Relaxed structures: TiSi on GaSb(110)

The contact is strained to fit the semiconductor's face, in one or more orientations, and the learned potential PET-MAD chose the terminations. DFT then relaxed each cell, with the semiconductor's middle held.

A periodic cell with two interfaces (Ga26Sb22Si30Ti36), relaxed in r2SCAN:
114
Lattice="0 6.1322 0 -8.6722 0 0 -0.878 -2.0034 43.1818" pbc="T T T"
Ga -8.672 0 1.084
Ga -4.336 0 1.084
Sb -6.504 1.533 1.084
Sb -2.168 1.533 1.084
Ga -6.504 3.066 3.252
Ga -2.168 3.066 3.252
Sb -8.672 4.599 3.252
Sb -4.336 4.599 3.252
Ga -8.672 0 5.42
Ga -4.336 0 5.42
Sb -6.504 1.533 5.42
Sb -2.168 1.533 5.42
Sb -8.687 4.525 7.528
Ga -6.47 3.058 7.613
Ga -2.215 3.056 7.621
Sb -4.343 4.642 7.609
Ga -8.742 0.106 9.494
Sb -6.504 1.48 9.763
Sb -2.172 1.636 9.9
Ga -4.301 -0.138 9.957
Ga -4.088 4.348 11.926
Sb -0.281 5 11.945
Ga -7.2 2.505 12.149
Ga -1.146 2.347 12.583
Sb -3.707 0.844 12.837
Ga -6.447 4.933 12.904
Ti -8.041 0.672 14.008
Ti -5.134 2.815 13.972
Ti -2.267 4.788 13.97
Ti -8.064 3.75 14.865
Ti -5.161 -0.31 14.994
Ti -2.265 1.735 15.011
Si -0.772 -0.412 15.785
Si -6.531 1.64 15.771
Si -3.654 3.687 15.783
Si -3.045 -0.237 16.405
Si -8.81 1.815 16.363
Si -5.965 3.856 16.365
Ti -7.329 -0.316 17.239
Ti -4.44 1.732 17.249
Ti -1.543 3.755 17.238
Ti -1.54 0.71 18.245
Ti -7.329 2.749 18.242
Ti -4.446 4.789 18.241
Si -5.939 0.784 19.092
Si -3.045 2.83 19.094
Si -8.83 4.869 19.087
Si -3.652 0.618 19.686
Si -0.763 2.663 19.693
Si -6.548 4.708 19.692
Ti -8.044 0.7 20.535
Ti -5.154 2.743 20.537
Ti -2.262 4.788 20.542
Ti -5.153 -0.32 21.547
Ti -2.264 1.723 21.549
Ti -8.044 3.767 21.548
Si -0.764 -0.403 22.391
Si -6.546 1.641 22.391
Si -3.656 3.685 22.39
Si -3.043 -0.243 22.991
Si -8.826 1.801 22.993
Si -5.935 3.847 22.992
Ti -7.325 -0.323 23.835
Ti -4.434 1.721 23.836
Ti -1.546 3.764 23.836
Ti -1.547 0.702 24.845
Ti -7.328 2.745 24.842
Ti -4.436 4.786 24.845
Si -5.936 0.78 25.688
Si -3.043 2.826 25.69
Si -8.827 4.872 25.69
Si -3.652 0.616 26.283
Si -0.764 2.662 26.289
Si -6.544 4.702 26.286
Ti -8.039 0.699 27.134
Ti -5.147 2.737 27.137
Ti -2.263 4.783 27.139
Ti -5.149 -0.319 28.13
Ti -2.27 1.718 28.141
Ti -8.048 3.769 28.127
Si -0.77 -0.394 28.997
Si -6.532 1.647 28.994
Si -3.64 3.667 29.023
Si -3.051 -0.242 29.585
Si -8.826 1.815 29.574
Si -5.942 3.848 29.553
Ti -7.29 -0.319 30.353
Ti -4.444 1.694 30.459
Ti -1.506 3.792 30.492
Ti -4.512 -1.316 31.333
Ti -1.589 0.797 31.364
Ti -7.342 2.779 31.362
Ga -8.617 -1.085 32.419
Ga -2.974 2.892 32.42
Ga -6.225 0.284 32.707
Ga -3.6 0.36 33.138
Sb -5.429 2.945 33.4
Sb -9.194 2.522 33.458
Sb -7.386 -0.287 35.398
Sb -3.08 -0.475 35.609
Ga -0.832 4.188 35.612
Ga -5.311 4.253 35.77
Ga -7.382 1.063 37.762
Ga -3.046 1.063 37.762
Sb -5.214 2.596 37.762
Sb -0.878 2.596 37.762
Sb -7.382 -0.47 39.93
Sb -3.046 -0.47 39.93
Ga -5.214 4.129 39.93
Ga -0.878 4.129 39.93
Ga -7.382 1.063 42.098
Ga -3.046 1.063 42.098
Sb -5.214 2.596 42.098
Sb -0.878 2.596 42.098

A periodic cell with two interfaces (Ga39Sb37Si32Ti40), relaxed in r2SCAN:
148
Lattice="0 6.1322 0 -13.0083 0 0 -5.3952 1.2752 40.2027" pbc="T T T"
Sb -10.84 1.533 1.084
Sb -6.504 1.533 1.084
Sb -2.168 1.533 1.084
Ga -13.008 6.132 1.084
Ga -8.672 6.132 1.084
Ga -4.336 6.132 1.084
Ga -10.84 3.066 3.252
Ga -6.504 3.066 3.252
Ga -2.168 3.066 3.252
Sb -13.008 4.599 3.252
Sb -8.672 4.599 3.252
Sb -4.336 4.599 3.252
Sb -10.84 1.533 5.42
Sb -6.504 1.533 5.42
Sb -2.168 1.533 5.42
Ga -13.008 6.132 5.42
Ga -8.672 6.132 5.42
Ga -4.336 6.132 5.42
Ga -10.792 3.121 7.537
Sb -8.638 4.604 7.547
Ga -6.528 3.055 7.567
Sb -12.992 4.603 7.636
Sb -4.36 4.55 7.584
Ga -2.167 3.044 7.659
Ga -4.591 6.176 9.642
Sb -10.67 1.631 9.701
Ga -8.625 6.076 9.718
Ga -12.903 6.29 9.708
Sb -2.272 1.398 9.803
Sb -6.624 1.685 9.828
Ga -9.771 2.337 12.147
Sb -5.536 5.208 12.072
Sb -8.833 4.928 12.249
Sb -12.32 5.356 12.183
Ga -2.506 2.101 12.335
Ga -6.178 1.798 12.602
Sb -2.313 4.842 12.571
Ga -12.756 1.84 12.887
Ti -10.393 0.551 13.962
Ti -3.912 0.566 14.011
Ti -4.652 3.477 14
Ti -11.282 3.667 14.042
Ti -8.123 2.663 14.417
Ti -7.124 5.692 14.43
Ti -14.58 2.678 14.721
Ti -13.624 5.75 14.678
Si -5.788 1.53 15.317
Si -9.44 4.643 15.334
Si -12.219 1.581 15.367
Si -2.975 4.649 15.387
Si -6.299 3.771 15.928
Si -8.901 0.73 15.959
Si -2.447 0.718 16.046
Si -12.757 3.802 16.052
Ti -10.346 2.694 16.784
Ti -3.893 2.677 16.793
Ti -4.858 5.741 16.778
Ti -11.325 5.764 16.801
Ti -13.623 1.705 17.544
Ti -7.118 1.706 17.508
Ti -14.592 4.768 17.544
Ti -8.084 4.768 17.512
Si -9.509 0.613 18.303
Si -3.033 0.601 18.342
Si -12.169 3.671 18.342
Si -5.706 3.683 18.294
Si -8.944 2.827 18.949
Si -6.27 5.901 18.944
Si -15.452 2.823 18.963
Si -12.753 5.895 18.966
Ti -4.854 1.746 19.745
Ti -11.335 1.732 19.772
Ti -10.351 4.807 19.762
Ti -3.874 4.791 19.76
Ti -7.129 3.829 20.446
Ti -14.588 0.748 20.472
Ti -8.115 0.741 20.461
Ti -13.601 3.802 20.478
Si -9.516 2.722 21.27
Si -3 2.711 21.271
Si -12.186 5.788 21.283
Si -5.709 5.79 21.259
Si -12.752 1.87 21.931
Si -6.296 1.882 21.862
Si -15.417 4.931 21.898
Si -8.957 4.937 21.928
Ti -10.366 0.788 22.72
Ti -3.862 0.757 22.675
Ti -4.834 3.842 22.672
Ti -11.326 3.851 22.715
Ti -14.574 2.847 23.45
Ti -8.117 2.874 23.429
Ti -7.144 5.926 23.429
Ti -13.597 5.941 23.46
Si -5.7 1.756 24.128
Si -16.016 4.806 24.188
Si -12.148 1.779 24.289
Si -9.558 4.85 24.301
Si -6.227 3.939 24.833
Si -15.482 0.879 24.892
Si -9.03 0.955 24.904
Si -12.666 4.016 24.876
Ti -3.897 2.829 25.518
Ti -4.859 5.941 25.49
Ti -10.341 2.94 25.814
Ti -11.366 6.009 25.841
Ti -7.104 1.849 26.179
Ti -14.547 4.893 26.215
Ti -7.899 5.124 26.214
Ti -13.698 2.044 26.269
Ga -5.638 3.793 27.3
Ga -16.03 6.691 27.42
Ga -9.434 6.833 27.675
Sb -12.114 3.826 27.818
Ga -5.771 6.437 27.867
Sb -15.8 3.17 28.05
Ga -13.186 6.455 28.065
Sb -8.473 3.243 28.171
Sb -5.448 5.759 30.387
Sb -9.761 6.1 30.376
Ga -16.149 4.369 30.459
Ga -11.808 4.4 30.476
Sb -13.972 5.906 30.546
Ga -7.769 4.399 30.562
Ga -5.404 1.242 32.56
Ga -9.741 1.28 32.644
Sb -16.242 2.794 32.597
Sb -11.855 2.83 32.61
Sb -7.579 2.778 32.632
Ga -14.034 1.341 32.656
Ga -16.235 4.341 34.783
Ga -11.899 4.341 34.783
Ga -7.563 4.341 34.783
Sb -14.067 5.874 34.783
Sb -9.731 5.874 34.783
Sb -5.395 5.874 34.783
Ga -14.067 1.275 36.951
Ga -9.731 1.275 36.951
Ga -5.395 1.275 36.951
Sb -16.235 2.808 36.951
Sb -11.899 2.808 36.951
Sb -7.563 2.808 36.951
Ga -16.235 4.341 39.119
Ga -11.899 4.341 39.119
Ga -7.563 4.341 39.119
Sb -14.067 5.874 39.119
Sb -9.731 5.874 39.119
Sb -5.395 5.874 39.119
